Relaxed structures: amorphous B38Si32Al30 oxide

A learned potential made each cell by melting and quenching, and DFT then relaxed it at 0 K.

A cell of the glass, with its volume free (Al11B15O63Si12), relaxed in r2SCAN+rVV10:
101
Lattice="11.0274 0 0 0 11.0274 0 0 0 11.0274" pbc="T T T"
Al 2.312 1.303 0.124
Si 10.212 0.429 0.334
O 7.062 3.018 0.444
Si 9.306 8.511 0.547
O 3.255 0.043 0.732
O 10.173 9.89 0.697
O 3.273 8.456 0.884
O 1.616 6.742 0.996
O 1.886 2.607 1.144
B 7.669 4.018 1.121
O 7.835 8.879 1.064
Si 6.292 8.434 1.183
O 9.045 4.031 1.267
O 9.886 7.313 1.45
O 5.443 9.791 1.482
O 6.92 5.056 1.634
B 2.564 7.473 1.646
Si 3.838 9.915 1.671
O 10.202 1.215 1.828
Al 9.864 3.02 2.349
O 6.015 7.394 2.403
B 1.712 2.608 2.483
Si 6.002 5.8 2.695
O 4.492 5.245 2.813
O 0.497 3.34 2.909
O 2.891 7.267 2.918
Si 10.013 6.95 3.004
B 10.034 0.405 3.103
O 3.362 9.853 3.172
O 10.742 5.559 3.33
O 2.436 1.916 3.351
O 8.751 0.376 3.563
O 2.042 4.9 3.62
O 0.101 10.966 3.647
O 8.775 2.74 3.656
B 0.702 4.612 3.716
Si 3.293 5.884 3.708
O 8.547 6.821 3.699
O 10.713 8.236 3.711
B 8.073 1.587 3.777
O 6.754 1.599 4.067
O 6.61 5.569 4.209
B 7.837 5.998 4.485
B 2.866 1.842 4.746
O 4.258 2.056 4.858
Al 3.598 10.017 4.893
Si 5.566 1.163 5.059
O 5.228 10.639 5.055
O 2.446 0.344 5.249
O 0.28 4.196 5.185
O 3.701 6.263 5.197
Si 0.22 8.225 5.228
Al 0.674 0.242 5.283
O 1.807 8.344 5.277
B 0.8 2.866 5.5
O 11 1.817 5.587
O 2.143 2.786 5.578
O 8.437 5.473 5.658
O 10.665 6.962 5.991
O 10.857 9.695 6.034
Al 10.268 5.297 6.119
Al 2.896 7.353 6.255
O 3.884 8.871 6.371
B 7.936 4.444 6.524
O 6.161 1.547 6.57
O 9.125 3.784 6.865
O 6.733 4.257 6.979
B 0.05 9.88 7.438
O 2.043 6.503 7.505
O 6.234 8.393 7.48
Al 5.931 2.908 7.723
B 7.487 8.898 7.688
Si 4.783 9.124 7.748
O 0.802 10.979 7.655
O 8.548 8.015 7.83
O 7.765 10.232 7.81
Al 6.531 0.401 7.923
O 10.892 4.985 7.862
O 5.014 10.651 8.158
Si 9.922 3.653 8.326
O 10.878 2.416 8.385
O 4.369 3.033 8.381
Si 1.428 5.389 8.437
O 10.648 9.064 8.414
O 2.209 3.991 8.464
B 3.097 2.999 8.722
B 9.505 8.358 8.745
O 3.903 8.359 8.844
Al 0.897 1.193 8.863
O 6.875 1.873 8.868
O 2.508 1.843 9.396
O 8.861 3.742 9.47
O 0.993 5.802 9.946
O 9.334 8.018 10.045
Al 7.971 2.376 10.16
O 3.278 6.162 10.442
Al 4.163 7.643 10.369
O 9.042 1.024 10.484
O 0.638 0.695 10.588
B 1.974 6.208 10.806
O 5.799 7.758 10.843

A cell of the glass, with its volume free (Al12B14O63Si12), relaxed in r2SCAN+rVV10:
101
Lattice="10.7817 0 0 0 10.7817 0 0 0 10.7817" pbc="T T T"
O 8.16 3.57 0.169
Si 8.706 5.065 0.222
O 10.327 5.218 0.276
Si 5.664 8.391 0.426
O 1.646 8.997 0.428
Al 7.792 1.929 0.47
Si 0.902 10.37 0.941
O 4.248 2.323 0.997
O 6.05 9.83 1.11
O 10.142 10.235 1.241
B 0.263 4.865 1.415
O 8.096 5.846 1.498
O 5.452 7.312 1.538
O 0.172 3.513 1.719
O 7.881 1.037 1.887
O 0.877 5.815 2.155
O 1.708 0 2.296
B 4.55 2.141 2.331
O 3.794 9.74 2.3
Al 9.29 0.313 2.542
Si 5.308 10.272 2.464
O 5.249 1.05 2.782
B 0.113 2.794 2.896
O 10.318 1.625 3.016
B 2.641 10.056 2.972
Si 8.019 5.632 3.105
O 4.169 3.019 3.328
Al 5.532 7.38 3.259
O 7.547 4.055 3.362
Al 0.156 6.554 3.545
O 6.999 6.676 3.747
O 5.885 9.294 3.711
O 9.454 5.748 3.814
O 4.057 6.833 3.88
O 10.71 8.235 3.862
O 9.028 9.968 3.887
O 0.724 3.365 4.017
O 2.529 9.601 4.247
B 9.79 9.024 4.456
B 7.575 3.708 4.672
Si 3.963 2.894 4.947
O 1.275 5.901 4.874
Al 3.098 6.062 4.968
B 6.512 9.661 4.959
O 7.828 2.44 5.082
O 6.584 0.207 5.238
Si 1.23 4.249 5.183
O 2.93 4.236 5.2
B 1.591 9.732 5.23
O 3.294 1.514 5.386
O 0.694 10.71 5.373
O 7.446 4.711 5.598
O 6.88 8.669 5.763
O 9.63 8.875 5.94
O 5.112 3.256 5.992
Si 7.509 1.236 6.072
O 1.597 8.766 6.252
O 5.382 6.308 6.391
O 0.695 3.843 6.607
O 3.185 6.975 6.55
Al 10.302 10.48 6.65
B 3.3 0.928 6.688
O 8.799 0.595 6.766
Si 6.728 5.481 6.777
Al 8.204 8.261 6.771
B 1.956 7.688 6.918
B 4.558 7.242 6.98
O 4.234 10.779 7.015
O 7.939 6.529 7.333
O 6.713 1.744 7.484
O 2.344 1.33 7.554
Al 5.515 3.121 7.697
O 1.19 7.063 7.836
O 4.85 8.205 7.797
O 9.711 5.079 7.909
O 6.446 4.538 8.018
Si 0.213 4.095 8.139
O 0.19 10.757 8.251
B 8.697 5.799 8.395
O 8.271 8.907 8.374
Al 4.454 9.826 8.502
O 2.583 9.359 8.781
Al 1.983 0.282 8.894
Al 7.174 0.813 8.923
O 10.643 2.757 8.888
O 1.385 4.937 8.902
B 1.651 6.255 8.884
O 6.291 10.07 8.869
O 4.462 2.899 9.048
B 7.155 8.958 9.119
Al 10.335 1.153 9.41
O 8.291 5.902 9.649
O 3.825 0.481 9.748
O 8.645 1.034 9.839
O 2.397 6.851 9.856
O 6.819 8.106 10.109
Si 2.676 8.418 10.132
Si 4.613 1.837 10.243
O 6.262 1.57 10.285
O 1.037 0.68 10.448
O 4.28 8.636 10.352

A cell of the glass, with its volume free (Al11B15O63Si12), relaxed in r2SCAN+rVV10:
101
Lattice="10.9611 0 0 0 10.9611 0 0 0 10.9611" pbc="T T T"
Al 9.479 0.121 0.238
O 1.909 4.317 0.191
O 7.882 8.352 0.311
B 10.344 2.658 0.386
O 2.855 9.579 0.428
O 0.636 2.341 0.728
B 5.6 1.203 0.815
O 9.332 1.776 0.842
Al 2.203 5.924 0.805
O 8.687 6.206 0.843
B 1.669 3.243 0.989
Si 7.625 4.993 1.066
O 4.333 1.094 1.294
O 0.778 9.175 1.383
B 1.912 9.924 1.378
O 6.708 1.463 1.512
O 3.694 6.15 1.631
O 6.291 5.656 1.737
O 9.61 10.153 1.653
O 2.299 2.951 2.135
O 8.194 3.893 2.066
O 0.953 6.033 2.109
B 10.539 9.3 2.063
O 2.136 0.006 2.209
Al 8.134 2.179 2.21
Si 4.848 5.335 2.323
Si 3.615 0.554 2.62
O 4.545 3.772 2.576
B 3.246 3.315 3.085
O 10.325 8.459 3.124
O 4.468 10.265 3.199
B 0.562 5.922 3.295
B 4.194 8.981 3.594
O 3.62 1.759 3.725
O 8.67 1.615 3.757
O 5.325 8.202 3.795
O 2.938 8.521 3.815
O 4.95 5.855 3.994
O 2.781 4.104 4.162
B 5.559 7.057 4.445
O 0.13 5.82 4.479
Si 9.944 8.805 4.65
O 1.246 10.765 4.827
O 9.471 10.299 4.881
Si 9.081 0.902 5.121
Al 4.109 4.681 5.067
Al 1.97 9.208 5.084
O 8.764 7.847 5.195
O 0.393 8.317 5.425
Al 3.951 1.739 5.481
O 6.367 6.908 5.516
O 4.884 3.242 5.731
O 10.451 1.517 5.837
O 5.097 0.523 5.897
Si 0.983 0.86 5.999
O 6.765 9.441 6.045
Al 0.394 6.613 6.064
Si 7.428 7.988 6.123
O 7.813 0.873 6.182
O 2.332 1.727 6.223
O 2.929 9.276 6.481
Si 6.462 10.959 6.507
O 1.94 6.133 6.592
O 4.11 5.314 6.757
B 2.814 5.445 7.307
Al 5.064 3.859 7.415
O 10.304 6.697 7.387
O 0.914 10.943 7.495
O 7.835 7.635 7.65
Al 2.635 10.036 7.939
O 6.55 4.381 8.016
O 9.864 9.215 8.111
Si 9.359 7.633 8.237
O 6.252 10.913 8.17
O 4.427 2.531 8.291
O 2.679 4.695 8.446
O 9.085 4.549 8.634
B 3.343 1.87 8.696
O 0.43 4.052 8.69
Si 0.053 10.17 8.688
O 3.451 0.449 8.774
B 1.748 3.751 8.858
O 7.879 2.322 9.11
O 2.151 2.442 9.071
Si 7.64 3.925 9.089
O 3.751 9.022 9.084
O 1.37 9.254 9.142
B 10.191 4.121 9.301
Al 7.097 0.886 9.429
Al 4.899 10.423 9.471
O 9.374 7.24 9.799
O 10.586 0.147 9.88
Si 2.566 8.579 10.138
O 5.62 0.952 10.388
O 5.93 9.341 10.405
O 7.972 10.583 10.381
O 2.179 7.101 10.489
O 9.977 3.727 10.611
O 7.174 4.434 10.567
B 7.216 9.382 10.686
B 8.631 7.264 10.951

A cell of the glass, with its volume free (Al12B14O63Si12), relaxed in r2SCAN+rVV10:
101
Lattice="11.2377 0 0 0 11.2377 0 0 0 11.2377" pbc="T T T"
Al 8 7.15 0.103
O 1.723 4.929 0.517
O 3.685 6.674 0.715
O 10.417 2.482 0.931
Al 5.398 2.443 1.147
O 1.675 9.605 1.093
Si 0.186 10.189 1.143
O 3.661 2.501 1.227
O 10.334 8.982 1.308
O 5.689 4.18 1.697
O 8.582 7.429 1.701
O 4.615 10.268 1.653
O 5.98 1.005 1.817
B 2.711 2.028 2
Si 1.434 4.509 2.031
Al 3.073 9.597 2.037
B 9.636 8.142 2.136
O 11.208 0.121 2.235
O 1.52 2.834 2.197
B 5.208 0.019 2.356
Al 11.122 1.823 2.388
Al 3.742 6.539 2.41
O 2.656 0.831 2.625
O 0.032 4.922 2.672
B 5.946 4.77 2.944
O 2.664 5.134 2.934
O 3.154 8.045 2.94
O 4.989 5.71 3.404
O 10.105 7.978 3.444
O 7.043 4.475 3.639
O 4.916 0.105 3.747
O 2.637 10.084 3.748
B 2.582 0.211 3.894
B 10.786 5.319 3.936
O 9.449 5.2 4.133
O 11.131 2.205 4.165
O 4.619 3.241 4.314
B 2.968 8.677 4.315
Al 3.648 4.68 4.383
O 7.305 0.226 4.608
B 9.547 8.334 4.643
O 8.386 9.098 4.649
Si 8.229 4.369 4.756
O 0.382 5.763 4.9
O 2.347 0.895 5.013
O 8.619 2.85 5.024
O 1.82 8.18 5.047
Si 5.763 0.316 5.076
O 4.063 8.439 5.123
O 9.801 0.07 5.337
Al 1.305 2.223 5.281
Si 8.42 10.553 5.317
O 2.281 3.701 5.409
Al 9.887 1.808 5.534
B 5.196 2.959 5.519
Al 0.461 7.327 5.668
O 3.175 5.745 5.779
O 10.158 8.056 5.809
O 5.545 1.704 5.872
O 7.737 5.023 6.166
O 5.501 10.401 6.212
B 2.37 4.733 6.329
Al 3.113 7.568 6.324
O 5.359 3.999 6.426
O 0.224 2.144 6.674
B 6.428 9.723 6.91
O 7.754 10.41 6.927
Si 6.532 4.814 7.232
O 1.416 7.192 7.225
O 9.274 1.579 7.428
O 6.364 8.556 7.537
O 1.872 4.708 7.575
O 6.031 6.246 7.721
B 5.453 7.491 7.656
O 4.13 7.645 7.726
Si 10.808 1.556 8.071
Al 8.095 0.462 8.193
O 0.082 0.037 8.337
Si 1.321 6.041 8.371
O 6.981 4.012 8.573
O 6.747 1.363 8.76
O 11.03 5.731 8.761
O 10.422 8.841 9.263
O 10.949 2.434 9.423
Si 7.072 2.71 9.549
Si 10.483 10.47 9.512
O 9.004 11.057 9.466
O 2.154 6.404 9.687
B 9.392 8.167 9.839
B 10.294 5.671 9.904
O 8.508 2.653 10.281
O 9.576 6.787 10.292
O 8.184 8.543 10.259
O 4.102 4.738 10.378
Si 10.035 2.972 10.695
O 10.165 4.596 10.691
O 6.033 3.019 10.799
Si 2.938 5.689 10.907
O 11.174 10.82 10.905
Al 5.654 4.794 11.141
O 6.789 6.014 11.101

A cell of the glass, with its volume free (Al11B15O65Si13), relaxed in r2SCAN+rVV10:
104
Lattice="11.2772 0 0 0 11.2772 0 0 0 11.2772" pbc="T T T"
O 7.302 1.101 0.087
B 1.363 6.633 0.063
Al 6.23 10.919 0.07
O 0.233 7.368 0.28
O 1.234 0.889 0.39
O 8.699 3.382 0.439
O 2.487 6.712 0.714
O 6.536 7.552 0.663
Al 10.856 8.9 0.815
O 7.744 10.133 0.789
O 3.633 2.326 0.929
O 6.082 3.322 0.893
Si 7.401 2.421 1.039
O 10.178 5.171 1.116
O 4.904 10.937 1.117
O 9.687 0.956 1.206
Al 3.985 6.103 1.244
B 9.903 3.909 1.31
Si 1.256 0.031 1.734
Si 4.642 3.216 1.735
O 9.471 8.405 1.742
O 0.748 9.793 1.687
B 6.088 7.796 1.918
B 10.58 1.597 1.986
O 10.514 2.992 2.072
O 4.124 4.668 2.127
Si 8.211 9.268 2.117
B 4.139 10.993 2.205
O 2.788 11.197 2.298
O 4.836 7.375 2.418
O 7.614 2.182 2.644
O 0.265 0.935 2.723
O 6.895 8.506 2.748
O 5.074 2.48 3.148
O 8.624 10.314 3.303
O 4.671 10.668 3.467
Si 6.524 2.55 3.828
O 2.775 6.474 3.87
Al 4.05 7.628 4.042
B 3.583 10.503 4.282
O 0.306 5.431 4.381
O 6.976 3.976 4.476
O 3.185 9.16 4.498
Si 8.906 10.435 4.848
Si 1.591 6.231 4.9
O 2.95 0.18 4.99
O 6.522 1.496 5.074
O 9.919 3.476 5.094
O 9.07 0.798 5.324
O 10.193 9.654 5.374
B 6.368 4.626 5.525
Si 10.475 4.911 5.464
O 0.647 1.48 5.617
O 9.296 5.979 5.67
O 4.623 7.28 5.716
O 1.167 7.557 5.693
O 7.517 10.351 5.739
O 5.055 4.404 5.8
Al 10.333 2.026 5.879
Si 7.481 0.683 6.038
Al 2.151 8.91 5.988
Si 1.798 0.515 6.075
O 2.32 5.297 6.2
O 1.02 10.253 6.241
O 7.03 5.534 6.32
Al 4.122 5.617 6.542
B 10.903 9.915 6.527
B 8.25 6.115 6.553
O 0.077 4.808 6.881
B 1.376 4.876 7.226
O 3.241 8.931 7.289
O 2.601 0.885 7.386
Si 4.523 7.975 7.353
O 7.496 1.121 7.574
O 9.937 2.066 7.559
O 8.421 6.873 7.653
O 10.41 9.909 7.739
O 5.787 8.791 7.882
O 4.258 6.525 8.007
O 1.894 4.581 8.422
Si 8.729 1.687 8.509
B 2.226 0.72 8.728
B 6.468 9.387 8.943
O 0.998 0.163 8.957
O 7.763 8.965 9.141
Si 8.157 7.379 9.168
Al 10.773 10.727 9.258
O 8.149 2.885 9.429
O 9.29 0.533 9.54
O 3.085 1.173 9.639
B 1.542 4.505 9.768
O 6.879 6.564 9.797
O 5.929 10.298 9.772
O 9.786 4.554 9.898
O 9.449 7.202 10.063
B 8.898 3.672 10.253
O 0.967 5.707 10.308
O 1.698 3.474 10.542
Al 10.39 5.978 10.819
O 10.299 10.017 10.813
B 6.1 6.668 10.909
Al 2.438 1.961 11.03
O 4.969 6.012 11.106
Al 8.998 11.25 11.267

A cell of the glass, with its volume free (Al12B14O63Si12), relaxed in r2SCAN+rVV10:
101
Lattice="11.1459 0 0 0 11.1459 0 0 0 11.1459" pbc="T T T"
O 10.118 5.373 0.009
O 7.948 6.836 0.071
O 2.071 8.842 0.414
O 10.933 8.263 0.461
Al 1.582 10.729 0.5
Al 4.155 5.041 0.574
O 7.822 4.294 0.794
Si 8.703 5.629 0.832
O 7.917 9.103 0.81
O 6.174 2.306 0.857
B 0.917 8.173 1.123
O 5.419 5.654 1.544
O 3.047 4.141 1.552
Si 7.257 3.081 1.733
B 7.392 8.824 2.044
O 1.04 10.853 2.101
O 6.272 8.078 2.156
O 9.069 6.044 2.337
O 1.235 7.658 2.325
O 8.487 2.332 2.475
Si 5.379 6.841 2.636
O 3.863 7.479 2.631
B 2.86 3.752 2.794
O 7.997 9.363 3.127
O 2.136 2.674 3.16
O 6.597 3.642 3.193
Si 2.533 8.08 3.256
B 1.675 10.698 3.274
O 2.589 9.674 3.446
B 9.204 5.797 3.686
O 3.535 4.518 3.879
Al 8.225 3.116 4.027
O 5.768 6.189 4.051
Al 5.459 4.504 4.243
O 1.468 0.399 4.325
O 9.102 4.588 4.268
O 9.47 6.916 4.429
Si 1.797 1.94 4.587
O 2.341 7.432 4.729
Si 7.62 9.498 4.686
O 7.228 11.036 4.911
B 2.867 4.988 5.045
O 1.522 4.835 5.147
O 0.471 2.686 5.219
O 6.462 8.542 5.232
O 0.277 8.395 5.334
O 7.864 2.3 5.488
O 2.984 2.156 5.612
Si 9.891 7.924 5.584
O 8.97 9.235 5.562
O 5.428 3.623 5.681
B 0.629 3.941 5.703
B 1.401 7.721 5.666
Si 7.132 1.02 6.027
O 3.66 5.565 5.975
Al 4.471 2.435 6.42
O 5.515 0.986 6.509
Al 6.339 7.915 6.819
O 0.004 4.338 6.856
O 9.847 7.192 7.036
O 1.644 7.316 6.952
B 3.95 6.062 7.201
O 4.632 7.3 7.319
O 7.504 6.797 7.383
O 7.587 0.558 7.569
O 9.581 2.617 7.558
B 10.438 3.558 7.705
B 8.785 6.596 7.691
O 6.021 9.295 7.904
Al 5.774 11.101 8.016
O 4.075 2.716 8.097
O 3.675 5.369 8.339
O 3.946 10.511 8.31
Si 1.156 7.662 8.449
Al 4.335 8.783 8.397
Al 8.44 1.783 8.603
O 9.168 5.689 8.679
O 0.276 8.936 8.749
Si 3.598 3.894 9.026
O 2.683 8.005 9.082
O 10.892 3.877 9.154
O 7.26 2.789 9.289
O 0.608 6.367 9.265
O 2.071 3.669 9.574
Si 10.454 5.474 9.602
O 5.558 0.722 9.689
O 9.523 0.92 9.669
B 0.873 3.085 9.653
O 8.871 8.602 9.883
Al 4.147 10.878 10.044
B 10.754 0.866 10.113
O 0.609 1.849 10.092
Al 10.454 9.206 10.169
Al 5.942 2.415 10.287
O 4.596 3.876 10.349
O 4.447 9.006 10.335
Si 3.205 7.99 10.682
O 0.072 10.8 10.665
B 8.219 8.173 10.995
O 2.976 0.317 11.078
O 3.377 6.489 11.083
